Relaxed crystal structures

Ti3Pd2 (P4/mmm), relaxed in r2SCAN:
{"group": "P4/mmm", "cell": {"a": 2.866, "c": 19.228}, "sites": [["Ti", "1a", 0, 0, 0], ["Ti", "1d", 0.5, 0.5, 0.5], ["Ti", "2g", 0, 0, 0.1976], ["Ti", "2g", 0, 0, 0.3944], ["Pd", "2h", 0.5, 0.5, 0.0988], ["Pd", "2h", 0.5, 0.5, 0.2962]]}

Ti3Pd2 (I4/mmm), relaxed in r2SCAN:
{"group": "I4/mmm", "cell": {"a": 2.932, "c": 18.372}, "sites": [["Ti", "2a", 0, 0, 0], ["Ti", "4e", 0, 0, 0.1995], ["Pd", "4e", 0, 0, 0.3971]]}

Ti3Pd2 (I4/mmm), no spin, relaxed in r2SCAN:
{"group": "I4/mmm", "cell": {"a": 2.919, "c": 18.442}, "sites": [["Ti", "2a", 0, 0, 0], ["Ti", "4e", 0, 0, 0.1994], ["Pd", "4e", 0, 0, 0.3978]]}

Ti3Pd2 (P4/mmm), relaxed in PBEsol:
{"group": "P4/mmm", "cell": {"a": 2.824, "c": 19.179}, "sites": [["Ti", "1a", 0, 0, 0], ["Ti", "1d", 0.5, 0.5, 0.5], ["Ti", "2g", 0, 0, 0.1979], ["Ti", "2g", 0, 0, 0.3951], ["Pd", "2h", 0.5, 0.5, 0.0987], ["Pd", "2h", 0.5, 0.5, 0.2958]]}

Ti3In2 (R-3m), relaxed in r2SCAN:
{"group": "R-3m", "cell": {"a": 4.683, "c": 15.008}, "sites": [["Ti", "3a", 0, 0, 0], ["Ti", "6c", 0, 0, 0.1922], ["In", "6c", 0, 0, 0.4023]]}

Ti3In2 (P4/m), relaxed in r2SCAN:
{"group": "P4/m", "cell": {"a": 6.81, "c": 4.067}, "sites": [["Ti", "1a", 0, 0, 0], ["Ti", "1d", 0.5, 0.5, 0.5], ["Ti", "4k", 0.2942, 0.0981, 0.5], ["In", "4j", 0.1972, 0.3919, 0]]}

Ti3Bi2 (R-3m), relaxed in r2SCAN:
{"group": "R-3m", "cell": {"a": 5.98, "c": 20.895}, "sites": [["Ti", "18h", 0.1644, 0.8356, 0.2196], ["Bi", "6c", 0, 0, 0.0991], ["Bi", "6c", 0, 0, 0.3332]]}

Ti3Bi2 (P4/nmm), relaxed in r2SCAN:
{"group": "P4/nmm", "origin": 2, "cell": {"a": 4.04, "c": 14.572}, "sites": [["Ti", "2c", 0.25, 0.25, 0.0903], ["Ti", "4f", 0.75, 0.25, 0.2548], ["Bi", "2c", 0.25, 0.25, 0.8911], ["Bi", "2c", 0.25, 0.25, 0.4038]]}
